Relaxed structures from a DFT study of an adlayer of atomic P on Si-terminated PtSi(011) (axes b < a < c)

They can include metastable forms and reference structures, such as a clean host or a free molecule. Learned potentials proposed many of the starting structures, and made any amorphous part.

A slab (P8Pt48Si48), relaxed in rev-vdW-DF2 with the first 48 atoms held:
104
Lattice="13.2958 0 0 -5.9615 11.8844 0 0 0 25" pbc="T T F"
Si 6.135 1.099 6
Si 12.101 1.52 6
Si 1.321 4.07 6
Si 7.286 4.491 6
Si -3.494 7.041 6
Si 2.472 7.462 6
Si 4.988 10.012 6
Si -2.342 10.433 6
Pt 3.877 0.831 6.859
Pt 8.06 2.352 6.859
Pt -0.938 3.802 6.859
Pt 3.245 5.323 6.859
Pt 7.544 6.773 6.859
Pt -1.569 8.294 6.859
Pt 2.729 9.744 6.859
Pt 6.912 11.265 6.859
Pt 10.164 0.376 7.21
Pt 1.167 1.826 7.21
Pt 5.35 3.347 7.21
Pt 9.648 4.797 7.21
Pt 0.535 6.318 7.21
Pt 4.834 7.768 7.21
Pt -4.279 9.289 7.21
Pt 0.019 10.739 7.21
Si 7.906 0.108 8.069
Si 10.422 2.658 8.069
Si 3.091 3.079 8.069
Si 5.607 5.629 8.069
Si -1.723 6.051 8.069
Si 0.793 8.601 8.069
Si 6.758 9.022 8.069
Si -4.021 11.572 8.069
Si 4.608 0.151 9.099
Si 7.124 2.701 9.099
Si -0.206 3.122 9.099
Si 2.31 5.672 9.099
Si 8.275 6.093 9.099
Si -2.505 8.643 9.099
Si 3.461 9.065 9.099
Si 5.977 11.615 9.099
Pt 0.567 0.984 9.958
Pt 4.866 2.433 9.958
Pt 9.049 3.955 9.958
Pt 0.051 5.405 9.958
Pt 4.234 6.926 9.958
Pt 8.533 8.376 9.958
Pt -0.58 9.897 9.958
Pt 3.719 11.347 9.958
Pt 5.776 9.366 10.242
Pt 6.932 0.441 10.258
Pt 11.168 1.948 10.312
Pt 2.139 3.429 10.285
Pt 6.363 4.936 10.286
Pt -2.7 6.386 10.253
Pt 1.52 7.882 10.297
Pt -3.276 10.888 10.32
Si 2.869 1.301 11.142
Si 8.912 1.664 11.086
Si -1.937 4.263 11.098
Si 4.116 4.645 11.085
Si 6.544 7.251 11.096
Si -0.738 7.614 11.092
Si 1.735 10.194 11.09
Si 7.773 10.551 11.126
Si 3.241 7.173 12.248
Si -0.358 1.227 12.296
Si 5.558 1.69 12.27
Si 8.12 4.205 12.252
Si 0.731 4.687 12.261
Si -1.568 10.182 12.272
Si 4.451 10.7 12.258
Si 9.151 7.686 12.367
Pt 5.112 8.483 12.899
Pt 5.837 3.998 12.976
Pt 10.658 1.096 13.116
Pt 1.548 2.469 13.113
Pt 10.006 5.434 13.075
Pt 0.987 7.027 13.082
Pt -3.816 9.999 13.111
Pt 0.377 11.361 13.083
Pt 7.849 1.911 13.201
Pt -1.148 3.491 13.231
Pt 3.027 4.919 13.154
Pt 7.226 6.455 13.186
Pt -1.81 7.868 13.206
Pt 2.495 9.46 13.231
Pt 6.773 10.819 13.249
Pt 3.666 0.563 13.291
Si 9.847 3.238 14.117
Si -1.022 5.748 14.114
Si 0.204 9.161 14.102
Si 2.67 11.701 14.115
Si 1.391 0.266 14.179
Si 3.825 2.854 14.179
Si 4.961 5.699 14.514
Si 6.959 8.479 14.489
P 4.885 7.844 15.301
P -4.482 9.446 15.377
P 5.406 3.705 15.536
P 0.483 6.562 15.53
P 10.104 0.645 15.558
P 8.555 2.341 15.684
P -1.039 8.274 15.701
P 7.401 11.217 15.717

A slab (P8Pt48Si48), relaxed in rev-vdW-DF2 with the first 48 atoms held:
104
Lattice="13.2958 0 0 -5.9615 11.8844 0 0 0 25" pbc="T T F"
Si 6.135 1.099 6
Si 12.101 1.52 6
Si 1.321 4.07 6
Si 7.286 4.491 6
Si -3.494 7.041 6
Si 2.472 7.462 6
Si 4.988 10.012 6
Si -2.342 10.433 6
Pt 3.877 0.831 6.859
Pt 8.06 2.352 6.859
Pt -0.938 3.802 6.859
Pt 3.245 5.323 6.859
Pt 7.544 6.773 6.859
Pt -1.569 8.294 6.859
Pt 2.729 9.744 6.859
Pt 6.912 11.265 6.859
Pt 10.164 0.376 7.21
Pt 1.167 1.826 7.21
Pt 5.35 3.347 7.21
Pt 9.648 4.797 7.21
Pt 0.535 6.318 7.21
Pt 4.834 7.768 7.21
Pt -4.279 9.289 7.21
Pt 0.019 10.739 7.21
Si 7.906 0.108 8.069
Si 10.422 2.658 8.069
Si 3.091 3.079 8.069
Si 5.607 5.629 8.069
Si -1.723 6.051 8.069
Si 0.793 8.601 8.069
Si 6.758 9.022 8.069
Si -4.021 11.572 8.069
Si 4.608 0.151 9.099
Si 7.124 2.701 9.099
Si -0.206 3.122 9.099
Si 2.31 5.672 9.099
Si 8.275 6.093 9.099
Si -2.505 8.643 9.099
Si 3.461 9.065 9.099
Si 5.977 11.615 9.099
Pt 0.567 0.984 9.958
Pt 4.866 2.433 9.958
Pt 9.049 3.955 9.958
Pt 0.051 5.405 9.958
Pt 4.234 6.926 9.958
Pt 8.533 8.376 9.958
Pt -0.58 9.897 9.958
Pt 3.719 11.347 9.958
Pt 6.383 4.94 10.211
Pt 6.922 0.442 10.264
Pt 11.165 1.965 10.34
Pt 2.137 3.413 10.262
Pt -2.687 6.395 10.273
Pt 1.555 7.896 10.287
Pt 5.779 9.36 10.281
Pt -3.283 10.877 10.328
Si 4.131 4.626 11.044
Si -0.7 7.615 11.039
Si 8.904 1.657 11.102
Si -1.946 4.274 11.127
Si 6.52 7.23 11.094
Si 1.71 10.203 11.091
Si 7.759 10.58 11.11
Si 2.882 1.29 11.176
Si -0.436 1.233 12.282
Si 5.555 1.666 12.286
Si 8.088 4.208 12.264
Si 0.691 4.673 12.282
Si 3.265 7.156 12.254
Si 9.152 7.653 12.264
Si -1.611 10.215 12.262
Si 4.411 10.605 12.301
Pt 5.767 3.998 12.9
Pt 1.5 2.408 13.046
Pt 10.596 1.091 13.123
Pt 2.957 4.836 13.082
Pt 9.994 5.435 13.089
Pt 0.963 7.025 13.052
Pt -1.843 7.875 13.069
Pt -3.857 10.004 13.116
Pt 0.345 11.318 13.13
Pt 7.814 1.915 13.214
Pt 7.255 6.422 13.211
Pt 5.128 8.309 13.212
Pt 2.479 9.419 13.197
Pt 6.649 10.791 13.22
Pt -1.184 3.523 13.284
Pt 3.668 0.58 13.362
Si 1.363 0.257 14.143
Si 9.821 3.244 14.145
Si -1.044 5.846 14.135
Si 7.424 8.669 14.137
Si 0.051 9.07 14.098
Si 2.617 11.658 14.117
Si 3.952 2.914 14.218
Si 4.979 5.967 14.167
P 1.492 6.947 15.508
P -4.364 9.514 15.543
P 10.035 0.653 15.557
P 3.658 4.774 15.617
P 8.495 2.359 15.685
P 7.387 11.217 15.684
P -0.442 6.246 16.317
P 0.03 8.448 16.322

A slab (P12Pt48Si48), relaxed in rev-vdW-DF2 with the first 48 atoms held:
108
Lattice="13.2958 0 0 -5.9615 11.8844 0 0 0 25" pbc="T T F"
Si 6.135 1.099 6
Si 12.101 1.52 6
Si 1.321 4.07 6
Si 7.286 4.491 6
Si -3.494 7.041 6
Si 2.472 7.462 6
Si 4.988 10.012 6
Si -2.342 10.433 6
Pt 3.877 0.831 6.859
Pt 8.06 2.352 6.859
Pt -0.938 3.802 6.859
Pt 3.245 5.323 6.859
Pt 7.544 6.773 6.859
Pt -1.569 8.294 6.859
Pt 2.729 9.744 6.859
Pt 6.912 11.265 6.859
Pt 10.164 0.376 7.21
Pt 1.167 1.826 7.21
Pt 5.35 3.347 7.21
Pt 9.648 4.797 7.21
Pt 0.535 6.318 7.21
Pt 4.834 7.768 7.21
Pt -4.279 9.289 7.21
Pt 0.019 10.739 7.21
Si 7.906 0.108 8.069
Si 10.422 2.658 8.069
Si 3.091 3.079 8.069
Si 5.607 5.629 8.069
Si -1.723 6.051 8.069
Si 0.793 8.601 8.069
Si 6.758 9.022 8.069
Si -4.021 11.572 8.069
Si 4.608 0.151 9.099
Si 7.124 2.701 9.099
Si -0.206 3.122 9.099
Si 2.31 5.672 9.099
Si 8.275 6.093 9.099
Si -2.505 8.643 9.099
Si 3.461 9.065 9.099
Si 5.977 11.615 9.099
Pt 0.567 0.984 9.958
Pt 4.866 2.433 9.958
Pt 9.049 3.955 9.958
Pt 0.051 5.405 9.958
Pt 4.234 6.926 9.958
Pt 8.533 8.376 9.958
Pt -0.58 9.897 9.958
Pt 3.719 11.347 9.958
Pt 6.958 0.482 10.235
Pt 11.161 1.941 10.297
Pt 2.139 3.458 10.25
Pt 6.346 4.918 10.288
Pt -2.671 6.419 10.25
Pt 1.54 7.888 10.284
Pt 5.783 9.392 10.297
Pt -3.295 10.859 10.284
Si 6.518 7.247 11.043
Si 2.875 1.297 11.077
Si 8.92 1.649 11.127
Si -1.939 4.259 11.076
Si 4.108 4.628 11.129
Si -0.697 7.59 11.117
Si 1.732 10.203 11.075
Si 7.76 10.567 11.124
Si 9.2 7.578 12.239
Si -1.637 10.135 12.226
Si -0.484 1.218 12.263
Si 5.487 1.673 12.29
Si 8.016 4.167 12.251
Si 0.68 4.621 12.295
Si 3.231 7.181 12.298
Si 4.335 10.564 12.295
Pt 1.55 2.459 12.936
Pt 0.377 11.375 12.897
Pt 10.027 5.407 12.954
Pt 10.43 0.921 13.13
Pt 5.652 3.915 13.134
Pt 7.235 6.314 13.074
Pt 0.811 6.866 13.105
Pt 5.243 8.462 13.094
Pt -3.976 9.858 13.07
Pt 3.567 0.383 13.21
Pt 7.812 1.962 13.238
Pt -1.261 3.331 13.204
Pt 3.018 4.955 13.249
Pt -1.813 7.904 13.223
Pt 2.366 9.281 13.211
Pt 6.703 10.903 13.258
Si 1.3 0.298 14.133
Si 3.673 2.741 14.146
Si 9.762 3.261 14.146
Si -1.142 5.705 14.143
Si 5.054 6.137 14.141
Si 7.516 8.551 14.071
Si 0.078 9.231 14.09
Si 2.483 11.636 14.148
P 5.247 8.946 15.63
P 3.768 0.012 15.686
P -1.046 2.931 15.679
P 2.298 8.859 15.739
P -1.289 5.04 16.346
P 5.331 6.854 16.328
P 7.206 8.106 16.301
P 0.302 9.708 16.314
P 1.747 0.679 16.37
P 3.482 2.113 16.356
P 10.25 3.63 16.38
P 2.152 10.988 16.353

A slab (P12Pt48Si48), relaxed in rev-vdW-DF2 with the first 48 atoms held:
108
Lattice="13.2958 0 0 -5.9615 11.8844 0 0 0 25" pbc="T T F"
Si 6.135 1.099 6
Si 12.101 1.52 6
Si 1.321 4.07 6
Si 7.286 4.491 6
Si -3.494 7.041 6
Si 2.472 7.462 6
Si 4.988 10.012 6
Si -2.342 10.433 6
Pt 3.877 0.831 6.859
Pt 8.06 2.352 6.859
Pt -0.938 3.802 6.859
Pt 3.245 5.323 6.859
Pt 7.544 6.773 6.859
Pt -1.569 8.294 6.859
Pt 2.729 9.744 6.859
Pt 6.912 11.265 6.859
Pt 10.164 0.376 7.21
Pt 1.167 1.826 7.21
Pt 5.35 3.347 7.21
Pt 9.648 4.797 7.21
Pt 0.535 6.318 7.21
Pt 4.834 7.768 7.21
Pt -4.279 9.289 7.21
Pt 0.019 10.739 7.21
Si 7.906 0.108 8.069
Si 10.422 2.658 8.069
Si 3.091 3.079 8.069
Si 5.607 5.629 8.069
Si -1.723 6.051 8.069
Si 0.793 8.601 8.069
Si 6.758 9.022 8.069
Si -4.021 11.572 8.069
Si 4.608 0.151 9.099
Si 7.124 2.701 9.099
Si -0.206 3.122 9.099
Si 2.31 5.672 9.099
Si 8.275 6.093 9.099
Si -2.505 8.643 9.099
Si 3.461 9.065 9.099
Si 5.977 11.615 9.099
Pt 0.567 0.984 9.958
Pt 4.866 2.433 9.958
Pt 9.049 3.955 9.958
Pt 0.051 5.405 9.958
Pt 4.234 6.926 9.958
Pt 8.533 8.376 9.958
Pt -0.58 9.897 9.958
Pt 3.719 11.347 9.958
Pt 11.157 1.94 10.245
Pt 6.962 0.468 10.264
Pt 2.149 3.459 10.258
Pt 6.34 4.901 10.276
Pt -2.693 6.386 10.282
Pt 1.543 7.907 10.261
Pt 5.795 9.382 10.29
Pt -3.303 10.872 10.285
Si 2.888 1.306 11.085
Si -1.936 4.234 11.095
Si 6.504 7.219 11.117
Si -0.713 7.601 11.055
Si 1.79 10.209 11.146
Si 7.745 10.587 11.124
Si 8.901 1.674 11.17
Si 4.124 4.63 11.16
Si -0.405 1.278 12.233
Si 8.026 4.164 12.247
Si 3.187 7.241 12.237
Si 9.106 7.622 12.234
Si -1.669 10.188 12.208
Si 5.542 1.696 12.297
Si 0.698 4.659 12.276
Si 4.341 10.583 12.36
Pt 10.624 0.995 12.88
Pt 0.341 11.38 12.915
Pt 1.554 2.495 12.967
Pt 9.98 5.502 13.014
Pt 0.83 6.979 12.994
Pt -1.869 7.942 13.119
Pt 5.196 8.414 13.074
Pt -3.982 9.881 13.079
Pt 3.566 0.43 13.223
Pt 5.688 3.912 13.174
Pt 2.997 4.988 13.237
Pt 7.203 6.338 13.225
Pt -1.218 3.495 13.254
Pt 6.725 10.903 13.278
Pt 7.914 1.982 13.361
Pt 2.412 9.391 13.366
Si 0.042 9.149 14.033
Si 1.306 0.34 14.149
Si -1.058 5.808 14.068
Si 3.673 2.807 14.178
Si 7.423 8.71 14.153
Si 4.715 6.352 14.262
Si 9.817 3.18 14.387
Si 1.929 11.458 14.681
P 9.634 0.898 15.045
P 6.314 5.3 15.442
P 9.482 5.384 15.4
P 3.753 0.006 15.699
P -1.578 3.321 15.755
P 7.821 6.995 15.751
P 2.289 8.869 15.865
P -1.696 5.503 16.243
P 0.09 9.021 16.292
P 1.744 0.716 16.386
P 3.507 2.114 16.372
P 1.399 10.739 16.764

A slab (P16Pt48Si48), relaxed in rev-vdW-DF2 with the first 48 atoms held:
112
Lattice="13.2958 0 0 -5.9615 11.8844 0 0 0 25" pbc="T T F"
Si 6.135 1.099 6
Si 12.101 1.52 6
Si 1.321 4.07 6
Si 7.286 4.491 6
Si -3.494 7.041 6
Si 2.472 7.462 6
Si 4.988 10.012 6
Si -2.342 10.433 6
Pt 3.877 0.831 6.859
Pt 8.06 2.352 6.859
Pt -0.938 3.802 6.859
Pt 3.245 5.323 6.859
Pt 7.544 6.773 6.859
Pt -1.569 8.294 6.859
Pt 2.729 9.744 6.859
Pt 6.912 11.265 6.859
Pt 10.164 0.376 7.21
Pt 1.167 1.826 7.21
Pt 5.35 3.347 7.21
Pt 9.648 4.797 7.21
Pt 0.535 6.318 7.21
Pt 4.834 7.768 7.21
Pt -4.279 9.289 7.21
Pt 0.019 10.739 7.21
Si 7.906 0.108 8.069
Si 10.422 2.658 8.069
Si 3.091 3.079 8.069
Si 5.607 5.629 8.069
Si -1.723 6.051 8.069
Si 0.793 8.601 8.069
Si 6.758 9.022 8.069
Si -4.021 11.572 8.069
Si 4.608 0.151 9.099
Si 7.124 2.701 9.099
Si -0.206 3.122 9.099
Si 2.31 5.672 9.099
Si 8.275 6.093 9.099
Si -2.505 8.643 9.099
Si 3.461 9.065 9.099
Si 5.977 11.615 9.099
Pt 0.567 0.984 9.958
Pt 4.866 2.433 9.958
Pt 9.049 3.955 9.958
Pt 0.051 5.405 9.958
Pt 4.234 6.926 9.958
Pt 8.533 8.376 9.958
Pt -0.58 9.897 9.958
Pt 3.719 11.347 9.958
Pt -2.695 6.417 10.227
Pt 6.957 0.471 10.258
Pt 11.152 1.981 10.252
Pt 2.119 3.388 10.298
Pt 6.367 4.939 10.302
Pt 1.516 7.905 10.258
Pt 5.804 9.325 10.298
Pt -3.279 10.871 10.264
Si 2.891 1.278 11.122
Si -1.927 4.273 11.115
Si 4.101 4.627 11.083
Si 1.74 10.204 11.08
Si 8.876 1.736 11.172
Si 6.598 7.222 11.157
Si -0.722 7.568 11.157
Si 7.767 10.562 11.151
Si 0.75 4.584 12.23
Si 3.272 7.167 12.199
Si 4.465 10.515 12.214
Si -0.376 1.194 12.277
Si 5.645 1.694 12.284
Si 9.208 7.649 12.257
Si -1.417 10.119 12.271
Si 8.097 4.226 12.373
Pt 10.038 5.508 12.825
Pt 10.579 0.923 12.876
Pt -3.672 9.928 12.944
Pt 1.004 6.877 12.999
Pt 0.504 11.404 13.017
Pt 5.769 3.974 13.077
Pt 5.163 8.39 13.119
Pt 3.731 0.491 13.204
Pt -1.205 3.395 13.217
Pt 3.091 4.946 13.238
Pt 2.452 9.337 13.181
Pt 1.558 2.458 13.25
Pt 7.302 6.472 13.313
Pt 7.923 2.012 13.428
Pt -1.593 7.789 13.411
Pt 6.82 10.789 13.375
Si 2.756 11.627 14.043
Si 1.494 0.103 14.116
Si 3.89 2.741 14.183
Si 5.118 6.061 14.206
Si 0.267 9.141 14.219
Si -0.661 5.585 14.317
Si 7.234 8.549 14.618
Si 10.055 2.446 14.66
P 10.573 4.634 14.956
P -3.976 9.414 15.229
P 4.195 8.549 15.471
P 2.694 5.172 15.582
P 1.046 2.793 15.704
P -2.108 8.33 15.794
P 6.472 11.044 15.804
P 7.653 1.748 15.957
P -0.623 9.906 16.095
P 0.584 4.951 16.235
P 4.372 6.479 16.349
P -4.625 11.297 16.323
P 2.687 11.652 16.31
P 3.215 3.157 16.408
P 6.125 8.936 16.586
P 9.773 1.623 16.745

A slab (P16Pt48Si48), relaxed in rev-vdW-DF2 with the first 48 atoms held:
112
Lattice="13.2958 0 0 -5.9615 11.8844 0 0 0 25" pbc="T T F"
Si 6.135 1.099 6
Si 12.101 1.52 6
Si 1.321 4.07 6
Si 7.286 4.491 6
Si -3.494 7.041 6
Si 2.472 7.462 6
Si 4.988 10.012 6
Si -2.342 10.433 6
Pt 3.877 0.831 6.859
Pt 8.06 2.352 6.859
Pt -0.938 3.802 6.859
Pt 3.245 5.323 6.859
Pt 7.544 6.773 6.859
Pt -1.569 8.294 6.859
Pt 2.729 9.744 6.859
Pt 6.912 11.265 6.859
Pt 10.164 0.376 7.21
Pt 1.167 1.826 7.21
Pt 5.35 3.347 7.21
Pt 9.648 4.797 7.21
Pt 0.535 6.318 7.21
Pt 4.834 7.768 7.21
Pt -4.279 9.289 7.21
Pt 0.019 10.739 7.21
Si 7.906 0.108 8.069
Si 10.422 2.658 8.069
Si 3.091 3.079 8.069
Si 5.607 5.629 8.069
Si -1.723 6.051 8.069
Si 0.793 8.601 8.069
Si 6.758 9.022 8.069
Si -4.021 11.572 8.069
Si 4.608 0.151 9.099
Si 7.124 2.701 9.099
Si -0.206 3.122 9.099
Si 2.31 5.672 9.099
Si 8.275 6.093 9.099
Si -2.505 8.643 9.099
Si 3.461 9.065 9.099
Si 5.977 11.615 9.099
Pt 0.567 0.984 9.958
Pt 4.866 2.433 9.958
Pt 9.049 3.955 9.958
Pt 0.051 5.405 9.958
Pt 4.234 6.926 9.958
Pt 8.533 8.376 9.958
Pt -0.58 9.897 9.958
Pt 3.719 11.347 9.958
Pt 6.927 0.432 10.291
Pt 11.159 1.958 10.256
Pt 2.112 3.404 10.291
Pt 6.344 4.93 10.256
Pt -2.701 6.375 10.291
Pt 1.531 7.901 10.256
Pt 5.779 9.346 10.29
Pt -3.284 10.873 10.256
Si 2.887 1.287 11.082
Si 8.903 1.66 11.134
Si -1.928 4.258 11.082
Si 4.089 4.631 11.134
Si 6.553 7.229 11.081
Si -0.726 7.602 11.133
Si 1.739 10.201 11.082
Si 7.757 10.574 11.134
Si 5.633 1.641 12.247
Si 0.819 4.612 12.247
Si 9.301 7.584 12.247
Si 4.487 10.554 12.246
Si -0.356 1.231 12.256
Si 8.126 4.201 12.256
Si 3.311 7.174 12.257
Si -1.502 10.145 12.256
Pt 10.588 0.952 12.989
Pt 5.773 3.924 12.989
Pt 0.959 6.895 12.989
Pt -3.855 9.866 12.989
Pt 3.687 0.439 13.133
Pt -1.129 3.41 13.133
Pt 7.353 6.381 13.133
Pt 2.54 9.352 13.133
Pt 1.6 2.474 13.186
Pt 10.082 5.445 13.185
Pt 5.268 8.416 13.185
Pt 0.453 11.387 13.186
Pt 7.928 2.018 13.34
Pt 3.113 4.989 13.34
Pt -1.7 7.96 13.34
Pt 6.782 10.931 13.341
Si 1.53 0.089 14.145
Si 3.888 2.742 14.147
Si 10.01 3.06 14.145
Si -0.926 5.713 14.147
Si 5.194 6.033 14.143
Si 7.557 8.684 14.147
Si 0.381 9.002 14.144
Si 2.742 11.656 14.147
P 1.132 2.491 15.671
P 9.613 5.462 15.672
P 4.801 8.433 15.673
P -0.016 11.404 15.672
P 7.647 2.281 15.795
P 2.833 5.252 15.796
P -1.981 8.226 15.796
P 6.501 11.193 15.796
P 1.226 0.28 16.345
P 9.708 3.251 16.343
P 4.896 6.221 16.342
P 0.081 9.192 16.344
P 8.083 0.076 16.362
P 3.268 3.046 16.362
P -1.546 6.02 16.361
P 6.937 8.986 16.362

A slab (P16Pt48Si48), relaxed in rev-vdW-DF2 with the first 48 atoms held:
112
Lattice="13.2958 0 0 -5.9615 11.8844 0 0 0 25" pbc="T T F"
Si 6.135 1.099 6
Si 12.101 1.52 6
Si 1.321 4.07 6
Si 7.286 4.491 6
Si -3.494 7.041 6
Si 2.472 7.462 6
Si 4.988 10.012 6
Si -2.342 10.433 6
Pt 3.877 0.831 6.859
Pt 8.06 2.352 6.859
Pt -0.938 3.802 6.859
Pt 3.245 5.323 6.859
Pt 7.544 6.773 6.859
Pt -1.569 8.294 6.859
Pt 2.729 9.744 6.859
Pt 6.912 11.265 6.859
Pt 10.164 0.376 7.21
Pt 1.167 1.826 7.21
Pt 5.35 3.347 7.21
Pt 9.648 4.797 7.21
Pt 0.535 6.318 7.21
Pt 4.834 7.768 7.21
Pt -4.279 9.289 7.21
Pt 0.019 10.739 7.21
Si 7.906 0.108 8.069
Si 10.422 2.658 8.069
Si 3.091 3.079 8.069
Si 5.607 5.629 8.069
Si -1.723 6.051 8.069
Si 0.793 8.601 8.069
Si 6.758 9.022 8.069
Si -4.021 11.572 8.069
Si 4.608 0.151 9.099
Si 7.124 2.701 9.099
Si -0.206 3.122 9.099
Si 2.31 5.672 9.099
Si 8.275 6.093 9.099
Si -2.505 8.643 9.099
Si 3.461 9.065 9.099
Si 5.977 11.615 9.099
Pt 0.567 0.984 9.958
Pt 4.866 2.433 9.958
Pt 9.049 3.955 9.958
Pt 0.051 5.405 9.958
Pt 4.234 6.926 9.958
Pt 8.533 8.376 9.958
Pt -0.58 9.897 9.958
Pt 3.719 11.347 9.958
Pt 5.803 9.364 10.223
Pt 6.938 0.419 10.289
Pt 11.156 1.957 10.257
Pt 2.153 3.432 10.292
Pt 6.355 4.965 10.274
Pt -2.711 6.386 10.314
Pt 1.529 7.916 10.289
Pt -3.283 10.866 10.258
Si 2.881 1.278 11.098
Si 8.899 1.675 11.121
Si -1.933 4.257 11.11
Si 6.596 7.236 11.132
Si -0.736 7.607 11.137
Si 7.759 10.568 11.124
Si 4.098 4.667 11.156
Si 1.778 10.187 11.183
Si 5.621 1.721 12.221
Si 3.203 7.129 12.209
Si -1.481 10.168 12.232
Si 4.424 10.603 12.217
Si -0.395 1.18 12.284
Si 8.086 4.274 12.28
Si 0.766 4.605 12.255
Si 9.195 7.612 12.305
Pt 5.166 8.433 12.821
Pt 10.556 0.957 13.015
Pt 5.738 4.035 12.958
Pt 0.906 6.916 13.022
Pt -3.745 9.978 12.954
Pt 1.6 2.4 13.053
Pt 0.436 11.416 13.116
Pt 3.705 0.531 13.207
Pt -1.136 3.384 13.167
Pt 10.044 5.448 13.178
Pt 7.874 2.038 13.279
Pt 3.02 4.952 13.35
Pt 7.229 6.454 13.303
Pt -1.73 7.932 13.35
Pt 6.767 10.792 13.314
Pt 2.534 9.367 13.373
Si 1.402 0.182 14.127
Si 3.933 2.813 14.107
Si 9.973 3.07 14.144
Si -0.934 5.692 14.119
Si 0.297 9.058 14.197
Si 2.687 11.719 14.218
Si 5.046 5.932 14.524
Si 7.154 8.544 14.513
P 4.203 8.132 15.054
P -4.061 9.469 15.239
P -0.233 11.644 15.498
P 7.486 2.37 15.725
P 9.895 5.276 15.742
P 6.278 10.966 15.714
P 2.575 4.67 15.83
P -2.237 8.328 15.789
P -1.238 4.92 16.156
P 9.579 3.087 16.324
P -0.348 9.553 16.31
P -4.835 11.289 16.319
P 7.812 0.221 16.359
P 3.963 2.955 16.367
P 5.893 8.807 16.391
P 4.61 5.056 16.641

A slab (P16Pt48Si48), relaxed in rev-vdW-DF2 with the first 48 atoms held:
112
Lattice="13.2958 0 0 -5.9615 11.8844 0 0 0 25" pbc="T T F"
Si 6.135 1.099 6
Si 12.101 1.52 6
Si 1.321 4.07 6
Si 7.286 4.491 6
Si -3.494 7.041 6
Si 2.472 7.462 6
Si 4.988 10.012 6
Si -2.342 10.433 6
Pt 3.877 0.831 6.859
Pt 8.06 2.352 6.859
Pt -0.938 3.802 6.859
Pt 3.245 5.323 6.859
Pt 7.544 6.773 6.859
Pt -1.569 8.294 6.859
Pt 2.729 9.744 6.859
Pt 6.912 11.265 6.859
Pt 10.164 0.376 7.21
Pt 1.167 1.826 7.21
Pt 5.35 3.347 7.21
Pt 9.648 4.797 7.21
Pt 0.535 6.318 7.21
Pt 4.834 7.768 7.21
Pt -4.279 9.289 7.21
Pt 0.019 10.739 7.21
Si 7.906 0.108 8.069
Si 10.422 2.658 8.069
Si 3.091 3.079 8.069
Si 5.607 5.629 8.069
Si -1.723 6.051 8.069
Si 0.793 8.601 8.069
Si 6.758 9.022 8.069
Si -4.021 11.572 8.069
Si 4.608 0.151 9.099
Si 7.124 2.701 9.099
Si -0.206 3.122 9.099
Si 2.31 5.672 9.099
Si 8.275 6.093 9.099
Si -2.505 8.643 9.099
Si 3.461 9.065 9.099
Si 5.977 11.615 9.099
Pt 0.567 0.984 9.958
Pt 4.866 2.433 9.958
Pt 9.049 3.955 9.958
Pt 0.051 5.405 9.958
Pt 4.234 6.926 9.958
Pt 8.533 8.376 9.958
Pt -0.58 9.897 9.958
Pt 3.719 11.347 9.958
Pt 1.526 7.912 10.241
Pt 6.923 0.425 10.28
Pt 11.167 1.96 10.257
Pt 2.121 3.403 10.297
Pt 6.358 4.959 10.319
Pt -2.693 6.401 10.31
Pt 5.8 9.339 10.287
Pt -3.283 10.878 10.262
Si 2.864 1.29 11.119
Si 8.909 1.66 11.081
Si -1.952 4.263 11.093
Si 4.103 4.626 11.106
Si 1.767 10.196 11.088
Si 6.605 7.243 11.178
Si -0.718 7.599 11.165
Si 7.76 10.563 11.156
Si 5.574 1.754 12.207
Si 0.796 4.61 12.226
Si 3.311 7.151 12.215
Si 4.482 10.594 12.241
Si -0.403 1.194 12.284
Si 8.168 4.308 12.263
Si 9.333 7.622 12.317
Si -1.441 10.152 12.267
Pt 1.018 6.931 12.943
Pt -3.68 9.994 12.947
Pt 10.556 1.003 13.005
Pt 5.912 4.067 13.061
Pt 5.21 8.406 13.087
Pt 0.403 11.454 13.143
Pt 3.682 0.599 13.224
Pt 7.851 1.998 13.172
Pt -1.201 3.404 13.17
Pt 10.091 5.396 13.215
Pt 2.51 9.385 13.186
Pt 1.503 2.471 13.261
Pt 3.143 4.879 13.29
Pt 7.42 6.544 13.341
Pt 6.798 10.81 13.389
Pt -1.657 7.856 13.457
Si 1.451 0.141 14.137
Si -0.765 5.665 14.107
Si 5.126 6.129 14.147
Si 2.717 11.691 14.08
Si 9.838 3.113 14.175
Si 0.351 9.063 14.186
Si 3.857 2.705 14.45
Si 7.319 8.614 14.605
P -3.883 9.525 15.271
P 6.039 3.285 15.374
P 4.231 8.589 15.463
P -0.048 11.705 15.547
P 0.764 2.901 15.633
P 2.554 5.226 15.57
P 8.075 2.417 15.777
P 6.481 11.056 15.826
P -2.081 8.392 15.884
P 0.351 5.068 16.093
P 8.069 0.147 16.27
P 4.35 6.487 16.287
P -0.154 9.585 16.338
P -4.626 11.361 16.357
P 2.838 3.223 16.538
P 6.179 8.93 16.57
